Relaxed structures: I4/mcm W2B(101) on P42/mnm TaO2(110)

2 cells of W2B(101) on 2 of TaO2(110), with [010] along [001]; the film is strained by +3.0% and −4.2% in the plane and +0.7% along its normal. The learned potential PET-MAD placed the film on the substrate, for up to three pairs of terminations. DFT then relaxed up to 6 Å on each side of the interface, with the rest of the substrate held and the rest of the film rigid, and the same atoms of each slab alone.

The interface (14 B, 32 O, 16 Ta and 28 W atoms), relaxed in r2SCAN+rVV10:
90
Lattice="5.7068 0 0 0 6.9976 0 0 0 40.32" pbc="T T F"
O 0.005 0.004 7.436
O 2.859 0.004 7.436
O 1.432 4.9 8.549
O 4.286 4.9 8.549
O 1.433 2.078 8.568
O 4.286 2.078 8.568
Ta 1.433 6.985 8.689
Ta 4.286 6.985 8.689
Ta 0.011 3.491 9.007
Ta 2.865 3.491 9.007
O 0.003 6.989 10.178
O 2.856 6.989 10.178
O 2.853 3.501 10.854
O 5.706 3.501 10.854
O 1.423 1.504 12.256
O 4.277 1.504 12.256
O 1.426 5.492 12.261
O 4.28 5.492 12.261
Ta 0 6.996 12.317
Ta 2.853 6.996 12.317
Ta 1.429 3.498 12.398
Ta 4.282 3.498 12.398
O 0 3.499 13.846
O 2.853 3.499 13.846
O 0 0 14.342
O 2.853 0 14.342
O 4.286 5.054 15.589
O 1.445 2.013 15.725
O 4.278 1.972 15.686
Ta 1.434 0.028 15.839
O 1.415 4.96 15.802
Ta 4.272 6.987 15.815
Ta 2.925 3.506 15.907
Ta 5.644 3.496 15.893
O 5.702 0.011 17.228
O 2.856 6.95 17.174
O 0.27 3.246 17.844
O 2.594 3.415 17.872
Ta 4.322 3.81 18.599
O 1.543 1.235 18.898
O 4.212 5.676 18.907
O 4.21 1.559 19.273
Ta 5.659 0.097 19.497
O 1.403 5.544 19.499
Ta 1.453 3.043 19.66
Ta 2.83 6.98 19.872
O 5.523 3.856 20.189
O 3.234 3.605 20.3
W 3.898 1.922 21.452
W 0.748 5.231 21.507
B 4.623 6.703 21.625
W 0.811 1.18 22.047
B 1.628 3.293 22.115
W 3.576 4.67 22.122
W 2.758 6.845 23.199
W 5.497 3.33 23.398
B 4.639 1.223 23.592
B 1.714 4.696 23.569
W 5.572 6.141 23.846
W 2.75 2.615 23.924
W 0.755 1.282 25.114
W 3.589 4.794 25.111
B 1.731 6.216 25.386
B 4.581 2.73 25.509
W 3.618 0.6 25.677
W 0.775 4.13 25.715
W 2.703 2.748 26.935
W 5.557 6.246 26.935
B 1.734 0.664 27.232
B 4.587 4.163 27.232
W 5.559 2.077 27.524
W 2.706 5.576 27.524
W 3.619 0.709 28.752
W 0.765 4.208 28.752
B 1.74 2.095 29.029
B 4.594 5.594 29.029
W 0.769 0.016 29.332
W 3.622 3.514 29.332
W 5.582 2.183 30.546
W 2.729 5.682 30.546
B 4.62 0.108 30.828
B 1.766 3.607 30.828
W 2.671 1.472 31.225
W 5.525 4.971 31.225
W 0.733 0.096 32.408
W 3.587 3.595 32.408
B 4.603 1.481 32.618
B 1.75 4.98 32.618
W 0.662 2.935 32.809
W 3.516 6.434 32.809

The slab of P42/mnm TaO2(110) alone (32 O and 16 Ta atoms), relaxed in r2SCAN+rVV10:
48
Lattice="5.7068 0 0 0 6.9976 0 0 0 26.88" pbc="T T F"
O 0.005 0.004 6.773
O 2.859 0.004 6.773
O 1.433 2.078 7.906
O 4.286 2.078 7.906
O 1.432 4.9 7.887
O 4.286 4.9 7.887
Ta 1.433 6.985 8.027
Ta 4.286 6.985 8.027
Ta 0.011 3.491 8.345
Ta 2.865 3.491 8.345
O 0.003 6.989 9.516
O 2.856 6.989 9.516
O 2.853 3.501 10.192
O 5.706 3.501 10.192
O 1.423 1.504 11.594
O 4.277 1.504 11.594
O 1.426 5.492 11.598
O 4.28 5.492 11.598
Ta 1.429 3.498 11.735
Ta 4.282 3.498 11.735
Ta 0 6.996 11.655
Ta 2.853 6.996 11.655
O 0 3.499 13.184
O 2.853 3.499 13.184
O 0 0 13.68
O 2.853 0 13.68
Ta 1.354 0 15.15
Ta 4.373 0 15.151
O 1.406 2.022 15.234
Ta 2.926 3.499 15.226
Ta 5.595 3.499 15.227
O 1.406 4.975 15.234
O 4.228 1.945 15.358
O 4.228 5.053 15.358
O 2.836 0 16.648
O 0.016 0 16.734
O 0.063 3.499 17.355
O 2.773 3.5 17.359
Ta 2.773 0.001 18.492
Ta 0.089 0 18.589
Ta 4.273 3.499 18.737
O 4.276 1.42 18.796
O 4.275 5.578 18.796
Ta 1.423 3.499 18.903
O 1.44 1.465 19.01
O 1.44 5.533 19.01
O 2.907 3.5 20.072
O 5.644 3.497 20.07

The strained slab of I4/mcm W2B(101) alone (14 B and 28 W atoms), relaxed in r2SCAN+rVV10:
42
Lattice="5.7068 0 0 0 6.9976 0 0 0 25.6" pbc="T T F"
W 3.53 1.851 7.25
W 0.676 5.35 7.25
B 1.703 3.222 7.325
B 4.556 6.721 7.324
W 0.622 1.195 7.681
W 3.475 4.694 7.68
W 5.51 3.356 8.791
W 2.656 6.855 8.791
B 4.558 1.277 9.281
B 1.705 4.776 9.281
W 2.65 2.65 9.474
W 5.504 6.149 9.474
W 0.72 1.286 10.693
W 3.574 4.785 10.693
B 4.53 2.666 10.931
B 1.677 6.165 10.931
W 3.545 0.595 11.278
W 0.692 4.094 11.278
W 2.659 2.75 12.506
W 5.512 6.249 12.506
B 1.689 0.667 12.803
B 4.543 4.165 12.803
W 5.514 2.08 13.096
W 2.661 5.578 13.096
W 3.574 0.712 14.323
W 0.721 4.211 14.323
B 1.696 2.098 14.601
B 4.549 5.597 14.601
W 0.724 0.019 14.904
W 3.578 3.517 14.904
W 5.538 2.186 16.118
W 2.684 5.685 16.118
B 4.575 0.111 16.399
B 1.722 3.609 16.399
W 2.627 1.475 16.797
W 5.48 4.974 16.797
W 0.689 0.099 17.979
W 3.542 3.598 17.979
B 4.559 1.484 18.19
B 1.705 4.983 18.19
W 0.618 2.938 18.38
W 3.471 6.437 18.38
